Relaxed structures from a DFT study of CH3C(CH)NCCH2 adsorbed on Si-terminated CoSi2(111)

They can include metastable forms and reference structures, such as a clean host or a free molecule. Learned potentials proposed many of the starting structures, and made any amorphous part.

A slab (C5Co36H6NSi72), relaxed in rev-vdW-DF2 with the first 54 atoms held:
120
Lattice="11.3475 0 0 -5.6737 9.8272 0 0 0 27.5" pbc="T T F"
Si 0 2.184 6
Si 3.783 2.184 6
Si 7.565 2.184 6
Si -1.891 5.46 6
Si 1.891 5.46 6
Si 5.674 5.46 6
Si -3.782 8.735 6
Si 0 8.735 6
Si 3.783 8.735 6
Co 1.891 1.092 6.772
Co 5.674 1.092 6.772
Co 9.456 1.092 6.772
Co 0 4.368 6.772
Co 3.783 4.368 6.772
Co 7.565 4.368 6.772
Co -1.891 7.643 6.772
Co 1.891 7.643 6.772
Co 5.674 7.643 6.772
Si 0 0 7.544
Si 3.783 0 7.544
Si 7.565 0 7.544
Si -1.891 3.276 7.544
Si 1.891 3.276 7.544
Si 5.674 3.276 7.544
Si -3.783 6.552 7.544
Si 0 6.552 7.544
Si 3.783 6.552 7.544
Si 1.891 1.092 9.088
Si 5.674 1.092 9.088
Si 9.456 1.092 9.088
Si 0 4.368 9.088
Si 3.783 4.368 9.088
Si 7.565 4.368 9.088
Si -1.891 7.643 9.088
Si 1.891 7.643 9.088
Si 5.674 7.643 9.088
Co 0 0 9.861
Co 3.783 0 9.861
Co 7.565 0 9.861
Co -1.891 3.276 9.861
Co 1.891 3.276 9.861
Co 5.674 3.276 9.861
Co -3.783 6.552 9.861
Co 0 6.552 9.861
Co 3.783 6.552 9.861
Si 0 2.184 10.633
Si 3.783 2.184 10.633
Si 7.565 2.184 10.633
Si -1.891 5.46 10.633
Si 1.891 5.46 10.633
Si 5.674 5.46 10.633
Si -3.782 8.735 10.633
Si 0 8.735 10.633
Si 3.783 8.735 10.633
Si 1.918 3.246 12.195
Si -1.855 3.252 12.197
Si 5.703 3.252 12.19
Si -3.745 6.537 12.188
Si 3.799 6.543 12.186
Si 0.024 6.559 12.187
Si -5.646 9.813 12.192
Si -1.867 9.813 12.19
Si 1.905 9.815 12.187
Co -1.853 5.446 12.929
Co 1.905 5.444 12.92
Co 5.693 5.452 12.91
Co -3.757 8.721 12.934
Co 3.798 8.733 12.93
Co 0.031 2.152 12.958
Co 3.811 2.16 12.957
Co 7.597 2.164 12.951
Co 0.013 8.742 12.977
Si 1.925 1.066 13.748
Si 9.476 1.073 13.743
Si 0.025 4.347 13.705
Si 3.8 4.357 13.693
Si 7.586 4.362 13.685
Si -1.879 7.629 13.743
Si 1.904 7.632 13.691
Si 5.687 7.641 13.698
Si 5.702 1.094 13.762
Si -1.853 5.433 15.229
Si 1.92 5.439 15.221
Si 5.673 5.496 15.194
Si -3.779 8.703 15.245
Si 3.79 8.714 15.235
Si 0.031 2.131 15.281
Si 3.808 2.193 15.27
Si 7.617 2.181 15.26
Si -0.005 8.754 15.272
Co 0.031 4.333 16.006
Co 3.793 4.382 15.996
Co 7.59 4.385 15.976
Co 1.871 7.63 15.979
Co 5.667 7.652 16.013
Co 1.961 1.053 16.075
Co 9.448 1.054 16.073
Co 5.717 1.208 16.131
Co -1.951 7.586 16.096
Si 5.69 3.416 16.637
Si 0.017 -0.001 16.725
Si -1.883 3.269 16.675
Si 1.916 3.268 16.708
Si 0.039 6.503 16.692
Si 7.489 6.516 16.679
Si 3.767 6.566 16.677
Si -1.846 9.734 16.747
Si 1.942 9.718 16.871
C 6.132 0.456 17.948
C -1.272 7.148 17.978
C 5.941 1.858 18.214
N -0.676 9.419 18.166
H 6.86 2.401 18.473
H -1.589 6.277 18.573
C -0.595 8.184 18.688
H 5.07 2.114 18.833
H 1.343 7.941 19.549
C 0.286 7.933 19.872
H 0.077 6.947 20.305
H 0.163 8.714 20.636

A slab (C5Co36H6NSi72), relaxed in rev-vdW-DF2 with the first 54 atoms held:
120
Lattice="11.3475 0 0 -5.6737 9.8272 0 0 0 27.5" pbc="T T F"
Si 0 2.184 6
Si 3.783 2.184 6
Si 7.565 2.184 6
Si -1.891 5.46 6
Si 1.891 5.46 6
Si 5.674 5.46 6
Si -3.782 8.735 6
Si 0 8.735 6
Si 3.783 8.735 6
Co 1.891 1.092 6.772
Co 5.674 1.092 6.772
Co 9.456 1.092 6.772
Co 0 4.368 6.772
Co 3.783 4.368 6.772
Co 7.565 4.368 6.772
Co -1.891 7.643 6.772
Co 1.891 7.643 6.772
Co 5.674 7.643 6.772
Si 0 0 7.544
Si 3.783 0 7.544
Si 7.565 0 7.544
Si -1.891 3.276 7.544
Si 1.891 3.276 7.544
Si 5.674 3.276 7.544
Si -3.783 6.552 7.544
Si 0 6.552 7.544
Si 3.783 6.552 7.544
Si 1.891 1.092 9.088
Si 5.674 1.092 9.088
Si 9.456 1.092 9.088
Si 0 4.368 9.088
Si 3.783 4.368 9.088
Si 7.565 4.368 9.088
Si -1.891 7.643 9.088
Si 1.891 7.643 9.088
Si 5.674 7.643 9.088
Co 0 0 9.861
Co 3.783 0 9.861
Co 7.565 0 9.861
Co -1.891 3.276 9.861
Co 1.891 3.276 9.861
Co 5.674 3.276 9.861
Co -3.783 6.552 9.861
Co 0 6.552 9.861
Co 3.783 6.552 9.861
Si 0 2.184 10.633
Si 3.783 2.184 10.633
Si 7.565 2.184 10.633
Si -1.891 5.46 10.633
Si 1.891 5.46 10.633
Si 5.674 5.46 10.633
Si -3.782 8.735 10.633
Si 0 8.735 10.633
Si 3.783 8.735 10.633
Si -1.849 3.267 12.197
Si 1.911 3.263 12.195
Si 5.701 3.266 12.171
Si -3.749 6.535 12.195
Si 0.03 6.527 12.183
Si 3.806 6.541 12.195
Si -5.646 9.817 12.199
Si -1.871 9.807 12.183
Si 1.914 9.808 12.178
Co 3.791 2.177 12.945
Co 7.609 2.177 12.937
Co 1.916 5.445 12.944
Co -1.858 5.45 12.944
Co 5.693 5.451 12.942
Co -3.763 8.721 12.944
Co 0.016 8.696 12.94
Co 3.803 8.733 12.943
Co 0.028 2.167 12.955
Si 5.696 1.079 13.589
Si 1.919 1.08 13.732
Si 9.476 1.084 13.733
Si 0.025 4.36 13.722
Si 3.805 4.355 13.715
Si 7.586 4.36 13.701
Si 1.909 7.635 13.705
Si 5.685 7.638 13.715
Si -1.884 7.63 13.75
Si -0.007 8.697 15.234
Si 0.029 2.17 15.277
Si 3.828 2.195 15.287
Si 7.6 2.195 15.266
Si -1.86 5.456 15.255
Si 1.945 5.46 15.254
Si 5.684 5.467 15.252
Si -3.782 8.709 15.257
Si 3.801 8.732 15.255
Co 5.705 1.102 15.839
Co 1.94 1.072 16.045
Co 0.036 4.381 16.03
Co 3.825 4.361 16.029
Co 7.588 4.38 15.996
Co 1.886 7.677 16.008
Co 5.673 7.652 16.03
Co 9.458 1.081 16.052
Co -1.953 7.611 16.121
Si 0.011 0.022 16.703
Si -1.876 3.28 16.67
Si 1.91 3.273 16.701
Si 7.5 6.514 16.691
Si 0.042 6.554 16.741
Si 3.766 6.562 16.681
Si -1.836 9.794 16.658
Si 5.72 3.279 16.804
Si 7.571 0.014 16.87
C 6.084 0.76 17.823
C -1.194 7.33 18.011
N -0.691 9.651 18.09
C 5.99 2.142 18.412
H -1.528 6.529 18.689
C -0.538 8.445 18.65
H 6.926 2.487 18.879
H 5.16 2.235 19.129
H 1.364 7.892 19.469
C 0.386 8.268 19.815
H 0.545 9.21 20.357
H -0.028 7.511 20.498

A slab (C5Co36H6NSi72), relaxed in rev-vdW-DF2 with the first 54 atoms held:
120
Lattice="11.3475 0 0 -5.6737 9.8272 0 0 0 27.5" pbc="T T F"
Si 0 2.184 6
Si 3.783 2.184 6
Si 7.565 2.184 6
Si -1.891 5.46 6
Si 1.891 5.46 6
Si 5.674 5.46 6
Si -3.782 8.735 6
Si 0 8.735 6
Si 3.783 8.735 6
Co 1.891 1.092 6.772
Co 5.674 1.092 6.772
Co 9.456 1.092 6.772
Co 0 4.368 6.772
Co 3.783 4.368 6.772
Co 7.565 4.368 6.772
Co -1.891 7.643 6.772
Co 1.891 7.643 6.772
Co 5.674 7.643 6.772
Si 0 0 7.544
Si 3.783 0 7.544
Si 7.565 0 7.544
Si -1.891 3.276 7.544
Si 1.891 3.276 7.544
Si 5.674 3.276 7.544
Si -3.783 6.552 7.544
Si 0 6.552 7.544
Si 3.783 6.552 7.544
Si 1.891 1.092 9.088
Si 5.674 1.092 9.088
Si 9.456 1.092 9.088
Si 0 4.368 9.088
Si 3.783 4.368 9.088
Si 7.565 4.368 9.088
Si -1.891 7.643 9.088
Si 1.891 7.643 9.088
Si 5.674 7.643 9.088
Co 0 0 9.861
Co 3.783 0 9.861
Co 7.565 0 9.861
Co -1.891 3.276 9.861
Co 1.891 3.276 9.861
Co 5.674 3.276 9.861
Co -3.783 6.552 9.861
Co 0 6.552 9.861
Co 3.783 6.552 9.861
Si 0 2.184 10.633
Si 3.783 2.184 10.633
Si 7.565 2.184 10.633
Si -1.891 5.46 10.633
Si 1.891 5.46 10.633
Si 5.674 5.46 10.633
Si -3.782 8.735 10.633
Si 0 8.735 10.633
Si 3.783 8.735 10.633
Si 0.012 0.002 12.186
Si -1.864 3.258 12.186
Si 1.906 3.26 12.192
Si 5.706 3.263 12.186
Si -3.755 6.525 12.19
Si 0.022 6.527 12.187
Si 3.788 6.543 12.197
Si -1.87 9.811 12.183
Si 1.922 9.815 12.189
Co 3.813 2.174 12.92
Co 7.597 2.17 12.934
Co 5.686 5.444 12.929
Co -3.77 8.72 12.921
Co 0.023 8.719 12.922
Co 0.012 2.187 12.975
Co -1.861 5.429 12.967
Co 1.898 5.437 12.962
Co 3.8 8.733 12.952
Si 1.909 1.083 13.676
Si 5.694 1.081 13.693
Si 3.795 4.354 13.712
Si 7.576 4.352 13.699
Si -1.874 7.628 13.674
Si 1.906 7.631 13.72
Si 5.687 7.633 13.691
Si 9.47 1.089 13.768
Si 0.018 4.351 13.791
Si 3.802 2.172 15.221
Si 7.565 2.16 15.234
Si 5.677 5.456 15.238
Si -3.737 8.704 15.22
Si 0.011 8.76 15.215
Si -0.01 2.182 15.282
Si -1.87 5.424 15.278
Si 1.896 5.447 15.275
Si 3.799 8.751 15.264
Co 1.895 1.065 15.956
Co 5.68 1.102 16.006
Co 3.791 4.368 16.025
Co 7.558 4.364 15.996
Co -1.853 7.631 15.963
Co 1.9 7.639 16.031
Co 5.69 7.645 15.987
Co 9.422 1.114 16.146
Co 0.042 4.35 16.21
Si -3.768 6.558 16.65
Si 1.991 3.195 16.678
Si 5.667 3.282 16.682
Si 0.019 6.587 16.675
Si 3.799 6.555 16.67
Si -5.619 9.799 16.695
Si -1.892 9.825 16.66
Si 1.833 9.801 16.678
Si 9.318 3.253 16.792
C 10.218 0.679 17.999
C -0.675 3.676 18.022
C -0.292 5.095 18.181
H -1.175 5.715 18.426
H 4.068 9.647 18.502
N -0.089 2.78 18.875
H 0.531 5.231 18.895
C -0.412 1.506 18.957
H -4.942 9.77 19.92
C 0.086 0.795 20.191
H 10.582 0.383 20.757
H 0.643 1.49 20.829

A slab (C5Co36H6NSi72), relaxed in rev-vdW-DF2 with the first 54 atoms held:
120
Lattice="11.3475 0 0 -5.6737 9.8272 0 0 0 27.5" pbc="T T F"
Si 0 2.184 6
Si 3.783 2.184 6
Si 7.565 2.184 6
Si -1.891 5.46 6
Si 1.891 5.46 6
Si 5.674 5.46 6
Si -3.782 8.735 6
Si 0 8.735 6
Si 3.783 8.735 6
Co 1.891 1.092 6.772
Co 5.674 1.092 6.772
Co 9.456 1.092 6.772
Co 0 4.368 6.772
Co 3.783 4.368 6.772
Co 7.565 4.368 6.772
Co -1.891 7.643 6.772
Co 1.891 7.643 6.772
Co 5.674 7.643 6.772
Si 0 0 7.544
Si 3.783 0 7.544
Si 7.565 0 7.544
Si -1.891 3.276 7.544
Si 1.891 3.276 7.544
Si 5.674 3.276 7.544
Si -3.783 6.552 7.544
Si 0 6.552 7.544
Si 3.783 6.552 7.544
Si 1.891 1.092 9.088
Si 5.674 1.092 9.088
Si 9.456 1.092 9.088
Si 0 4.368 9.088
Si 3.783 4.368 9.088
Si 7.565 4.368 9.088
Si -1.891 7.643 9.088
Si 1.891 7.643 9.088
Si 5.674 7.643 9.088
Co 0 0 9.861
Co 3.783 0 9.861
Co 7.565 0 9.861
Co -1.891 3.276 9.861
Co 1.891 3.276 9.861
Co 5.674 3.276 9.861
Co -3.783 6.552 9.861
Co 0 6.552 9.861
Co 3.783 6.552 9.861
Si 0 2.184 10.633
Si 3.783 2.184 10.633
Si 7.565 2.184 10.633
Si -1.891 5.46 10.633
Si 1.891 5.46 10.633
Si 5.674 5.46 10.633
Si -3.782 8.735 10.633
Si 0 8.735 10.633
Si 3.783 8.735 10.633
Si -1.869 3.256 12.191
Si 1.924 3.258 12.191
Si 5.704 3.259 12.195
Si -3.764 6.545 12.187
Si 0.026 6.536 12.188
Si 3.819 6.535 12.192
Si -5.645 9.811 12.191
Si -1.876 9.812 12.192
Si 1.926 9.804 12.19
Co 0.027 2.174 12.936
Co 3.813 2.173 12.939
Co 7.589 2.155 12.934
Co -1.872 5.448 12.931
Co 1.917 5.445 12.926
Co 5.7 5.44 12.949
Co 0.025 8.724 12.925
Co 3.814 8.717 12.945
Co -3.769 8.726 12.97
Si 1.912 1.092 13.734
Si 5.691 1.073 13.717
Si 9.487 1.075 13.708
Si 0.02 4.361 13.7
Si 3.804 4.359 13.726
Si 7.589 4.35 13.694
Si -1.877 7.635 13.692
Si 1.91 7.631 13.708
Si 5.69 7.619 13.747
Si 7.587 2.145 15.244
Si 0.032 2.203 15.245
Si 3.822 2.177 15.242
Si -1.862 5.448 15.239
Si 1.902 5.457 15.224
Si 0.022 8.709 15.228
Si 5.715 5.445 15.277
Si -3.792 8.732 15.274
Si 3.787 8.706 15.262
Co 5.677 1.057 16.032
Co 9.489 1.066 16.012
Co 7.605 4.325 15.98
Co 0.012 4.374 16.013
Co 3.814 4.351 16.047
Co 1.894 7.634 16.021
Co -1.899 7.651 15.983
Co 1.923 1.16 16.077
Co 5.623 7.589 16.121
Si 0.033 0.042 16.639
Si 5.71 3.249 16.673
Si -1.871 3.254 16.686
Si 1.895 3.353 16.679
Si 3.706 6.504 16.704
Si -0.017 6.557 16.683
Si -1.883 9.794 16.734
Si 1.902 9.822 16.697
Si -3.705 6.478 16.756
C 2.519 0.86 18.034
C 6.178 7.836 17.952
N -4.954 9.167 18.182
H 3.162 1.559 18.594
C 6.905 6.77 18.6
H 6.325 5.847 18.73
C -3.898 9.814 18.831
H -3.765 6.979 19.437
C -3.644 9.574 20.286
H -2.846 8.825 20.425
H 2.379 0.674 20.764
H -4.545 9.215 20.8

A slab (C5Co36H6NSi72), relaxed in rev-vdW-DF2 with the first 54 atoms held:
120
Lattice="11.3475 0 0 -5.6737 9.8272 0 0 0 27.5" pbc="T T F"
Si 0 2.184 6
Si 3.783 2.184 6
Si 7.565 2.184 6
Si -1.891 5.46 6
Si 1.891 5.46 6
Si 5.674 5.46 6
Si -3.782 8.735 6
Si 0 8.735 6
Si 3.783 8.735 6
Co 1.891 1.092 6.772
Co 5.674 1.092 6.772
Co 9.456 1.092 6.772
Co 0 4.368 6.772
Co 3.783 4.368 6.772
Co 7.565 4.368 6.772
Co -1.891 7.643 6.772
Co 1.891 7.643 6.772
Co 5.674 7.643 6.772
Si 0 0 7.544
Si 3.783 0 7.544
Si 7.565 0 7.544
Si -1.891 3.276 7.544
Si 1.891 3.276 7.544
Si 5.674 3.276 7.544
Si -3.783 6.552 7.544
Si 0 6.552 7.544
Si 3.783 6.552 7.544
Si 1.891 1.092 9.088
Si 5.674 1.092 9.088
Si 9.456 1.092 9.088
Si 0 4.368 9.088
Si 3.783 4.368 9.088
Si 7.565 4.368 9.088
Si -1.891 7.643 9.088
Si 1.891 7.643 9.088
Si 5.674 7.643 9.088
Co 0 0 9.861
Co 3.783 0 9.861
Co 7.565 0 9.861
Co -1.891 3.276 9.861
Co 1.891 3.276 9.861
Co 5.674 3.276 9.861
Co -3.783 6.552 9.861
Co 0 6.552 9.861
Co 3.783 6.552 9.861
Si 0 2.184 10.633
Si 3.783 2.184 10.633
Si 7.565 2.184 10.633
Si -1.891 5.46 10.633
Si 1.891 5.46 10.633
Si 5.674 5.46 10.633
Si -3.782 8.735 10.633
Si 0 8.735 10.633
Si 3.783 8.735 10.633
Si -1.869 3.263 12.195
Si 1.921 3.264 12.174
Si 5.702 3.252 12.182
Si -3.744 6.523 12.185
Si 0.033 6.547 12.195
Si 3.812 6.535 12.188
Si -5.65 9.81 12.188
Si -1.856 9.811 12.181
Si 1.912 9.821 12.198
Co 0.017 2.174 12.949
Co 5.707 5.443 12.929
Co -1.852 5.452 12.934
Co 1.917 5.45 12.944
Co -3.756 8.701 12.933
Co 3.805 8.724 12.938
Co 3.814 2.165 12.963
Co 7.588 2.174 12.959
Co 0.024 8.73 12.953
Si 1.911 1.073 13.612
Si 9.467 1.085 13.718
Si 0.027 4.358 13.713
Si 3.806 4.351 13.67
Si 7.592 4.363 13.696
Si -1.864 7.638 13.718
Si 1.906 7.636 13.715
Si 5.685 7.629 13.689
Si 5.699 1.084 13.753
Si -1.847 5.468 15.242
Si 5.695 5.467 15.234
Si -3.787 8.678 15.236
Si 3.793 8.726 15.244
Si -0.002 2.205 15.276
Si 3.812 2.171 15.279
Si 7.554 2.193 15.289
Si 1.91 5.458 15.268
Si 0.026 8.738 15.275
Co 1.859 1.046 15.84
Co 3.802 4.365 15.94
Co 9.451 1.104 16.03
Co 0.044 4.366 16.023
Co 7.6 4.397 15.985
Co 1.905 7.639 16.029
Co 5.673 7.623 16.003
Co -1.868 7.654 16.037
Co 5.712 1.064 16.132
Si 5.656 9.807 16.61
Si -1.871 3.304 16.675
Si 5.696 3.38 16.735
Si 0.008 6.539 16.695
Si 3.79 6.527 16.668
Si -3.767 6.558 16.686
Si -1.973 9.825 16.656
Si 1.942 9.791 16.693
Si 1.946 3.225 16.774
C 5.124 1.456 17.941
N 3.905 0.971 18.208
C 2.035 2.484 18.525
C 5.68 2.646 18.57
H 6.75 2.563 18.799
C 2.908 1.586 19.046
H 1.254 2.839 19.212
H 5.101 3.151 19.356
C 2.881 1.065 20.448
H -2.973 9.804 20.44
H 3.856 1.218 20.94
H 2.1 1.552 21.044
